Relaxed crystal structures

Cu2O(SO4) (C2/m), relaxed in r2SCAN+D4:
{"group": "C2/m", "cell": {"a": 9.322, "b": 6.267, "c": 7.585, "beta": 122.08}, "sites": [["Cu", "4e", 0.25, 0.25, 0], ["Cu", "4i", 0.072, 0, 0.2199], ["S", "4i", 0.0972, 0.5, 0.3166], ["O", "4i", 0.1492, 0, 0.0208], ["O", "4i", 0.1953, 0.5, 0.218], ["O", "4i", 0.203, 0.5, 0.5448], ["O", "8j", 0.9851, 0.3068, 0.2538]]}

LaCuO2 (R-3m), relaxed in r2SCAN+D4:
{"group": "R-3m", "cell": {"a": 3.841, "c": 16.867}, "sites": [["Cu", "3a", 0, 0, 0], ["La", "3b", 0, 0, 0.5], ["O", "6c", 0, 0, 0.1062]]}

Cu2Sb2Si2O11 (C2/m), relaxed in r2SCAN+D4:
{"group": "C2/m", "cell": {"a": 5.425, "b": 14.127, "c": 6.682, "beta": 97.73}, "sites": [["Cu", "4g", 0, 0.4047, 0], ["Sb", "4g", 0, 0.1919, 0], ["Si", "4i", 0.983, 0, 0.2599], ["O", "4i", 0.6959, 0, 0.1525], ["O", "8j", 0.13, 0.0951, 0.1946], ["O", "8j", 0.693, 0.1989, 0.1414], ["O", "2c", 0, 0, 0.5]]}

Cu3Si2Te2O13 (P2/m), relaxed in r2SCAN+D4:
{"group": "P2/m", "cell": {"a": 6.061, "b": 8.429, "c": 6.697, "beta": 105.2}, "sites": [["Cu", "2j", 0.5, 0.1606, 0], ["Cu", "1e", 0.5, 0.5, 0], ["Te", "2i", 0, 0.3226, 0], ["Si", "2m", 0.9764, 0, 0.257], ["O", "2m", 0.7123, 0, 0.1239], ["O", "4o", 0.1082, 0.1605, 0.2066], ["O", "4o", 0.714, 0.3278, 0.0687], ["O", "2n", 0.1062, 0.5, 0.1917], ["O", "1c", 0, 0, 0.5]]}

Cu3Si2Te2O13 (P-1), relaxed in r2SCAN+D4:
{"group": "P-1", "cell": {"a": 6.335, "b": 9.317, "c": 6.638, "alpha": 84.97, "beta": 79.18, "gamma": 52.64}, "sites": [["Cu", "2i", 0.0083, 0.3316, 0.0009], ["Cu", "1d", 0.5, 0, 0], ["Te", "2i", 0.5054, 0.3273, 0.0359], ["Si", "2i", 0.0042, 0.0185, 0.2587], ["O", "2i", 0.143, 0.1122, 0.1551], ["O", "2i", 0.1601, 0.4729, 0.189], ["O", "2i", 0.16, 0.8128, 0.1605], ["O", "2i", 0.6842, 0.1394, 0.2266], ["O", "2i", 0.6346, 0.4514, 0.1415], ["O", "2i", 0.6174, 0.7713, 0.1081], ["O", "1b", 0, 0, 0.5]]}

Cu3Si2O7 (P-3m1), relaxed in r2SCAN+D4:
{"group": "P-3m1", "cell": {"a": 5.441, "c": 6.474}, "sites": [["Cu", "3e", 0.5, 0, 0], ["Si", "2c", 0, 0, 0.2529], ["O", "6i", 0.165, 0.835, 0.1726], ["O", "1b", 0, 0, 0.5]]}

CuSiO3 (Pmma), relaxed in r2SCAN+D4:
{"group": "Pmma", "cell": {"a": 8.621, "b": 2.83, "c": 4.624}, "sites": [["Cu", "2c", 0, 0, 0.5], ["Si", "2f", 0.25, 0.5, 0.0906], ["O", "2e", 0.25, 0, 0.9025], ["O", "4j", 0.0945, 0.5, 0.2854]]}

Cu3Si2Te2O13 (P-1), relaxed in r2SCAN+D4:
{"group": "P-1", "cell": {"a": 6.787, "b": 8.387, "c": 6.787, "alpha": 91.08, "beta": 105.19, "gamma": 66.12}, "sites": [["Cu", "2i", 0.4947, 0.3325, 0.0323], ["Cu", "1d", 0.5, 0, 0], ["Te", "2i", -0.0033, 0.3226, 0.0038], ["Si", "2i", 0.9693, 0.0125, 0.2586], ["O", "2i", 0.7074, 0.0975, 0.1299], ["O", "2i", 0.0943, 0.1348, 0.2142], ["O", "2i", 0.0994, 0.8123, 0.2014], ["O", "2i", 0.7085, 0.4266, 0.0516], ["O", "2i", 0.7163, 0.7685, 0.0455], ["O", "2i", 0.0955, 0.4737, 0.1922], ["O", "1b", 0, 0, 0.5]]}

LiCuSbO4 (P2/c), relaxed in r2SCAN:
{"group": "P2/c", "cell": {"a": 5.469, "b": 6.003, "c": 5.29, "beta": 113.8}, "sites": [["Li", "2e", 0, 0.0842, 0.25], ["Cu", "2e", 0, 0.636, 0.25], ["Sb", "2f", 0.5, 0.3444, 0.25], ["O", "4g", 0.2213, 0.1497, 0.0164], ["O", "4g", 0.2758, 0.4141, 0.4712]]}

LiCuSbO4 (C2/c), relaxed in r2SCAN+D4:
{"group": "C2/c", "cell": {"a": 5.847, "b": 12.292, "c": 5.193, "beta": 121.6}, "sites": [["Li", "4e", 0, 0.283, 0.25], ["Cu", "4e", 0, 0.0679, 0.25], ["Sb", "4e", 0, 0.5772, 0.25], ["O", "8f", 0.732, 0.8265, 0.6999], ["O", "8f", 0.7288, 0.9578, 0.1978]]}

LiCuNbO4 (C2/c), relaxed in r2SCAN+D4:
{"group": "C2/c", "cell": {"a": 5.879, "b": 12.592, "c": 5.094, "beta": 123.79}, "sites": [["Li", "4e", 0, 0.2788, 0.25], ["Cu", "4e", 0, 0.0659, 0.25], ["Nb", "4e", 0, 0.5864, 0.25], ["O", "8f", 0.7322, 0.8265, 0.7021], ["O", "8f", 0.7338, 0.958, 0.1935]]}

LiCuSbO4 (P2/c), relaxed in r2SCAN+D4:
{"group": "P2/c", "cell": {"a": 5.45, "b": 5.941, "c": 5.269, "beta": 113.61}, "sites": [["Li", "2e", 0, 0.0864, 0.25], ["Cu", "2e", 0, 0.6372, 0.25], ["Sb", "2f", 0.5, 0.3423, 0.25], ["O", "4g", 0.2215, 0.1463, 0.0159], ["O", "4g", 0.2754, 0.4129, 0.4717]]}

LiCuNbO4 (C2/c), relaxed in LDA:
{"group": "C2/c", "cell": {"a": 5.79, "b": 12.529, "c": 5.037, "beta": 123.85}, "sites": [["Li", "4e", 0, 0.2778, 0.25], ["Cu", "4e", 0, 0.0669, 0.25], ["Nb", "4e", 0, 0.5855, 0.25], ["O", "8f", 0.7323, 0.8263, 0.6988], ["O", "8f", 0.7356, 0.9587, 0.1967]]}

LiCuNbO4 (C2/c), relaxed in r2SCAN:
{"group": "C2/c", "cell": {"a": 5.885, "b": 12.79, "c": 5.089, "beta": 123.63}, "sites": [["Li", "4e", 0, 0.2762, 0.25], ["Cu", "4e", 0, 0.0659, 0.25], ["Nb", "4e", 0, 0.5852, 0.25], ["O", "8f", 0.73, 0.8283, 0.6986], ["O", "8f", 0.7344, 0.9594, 0.1916]]}
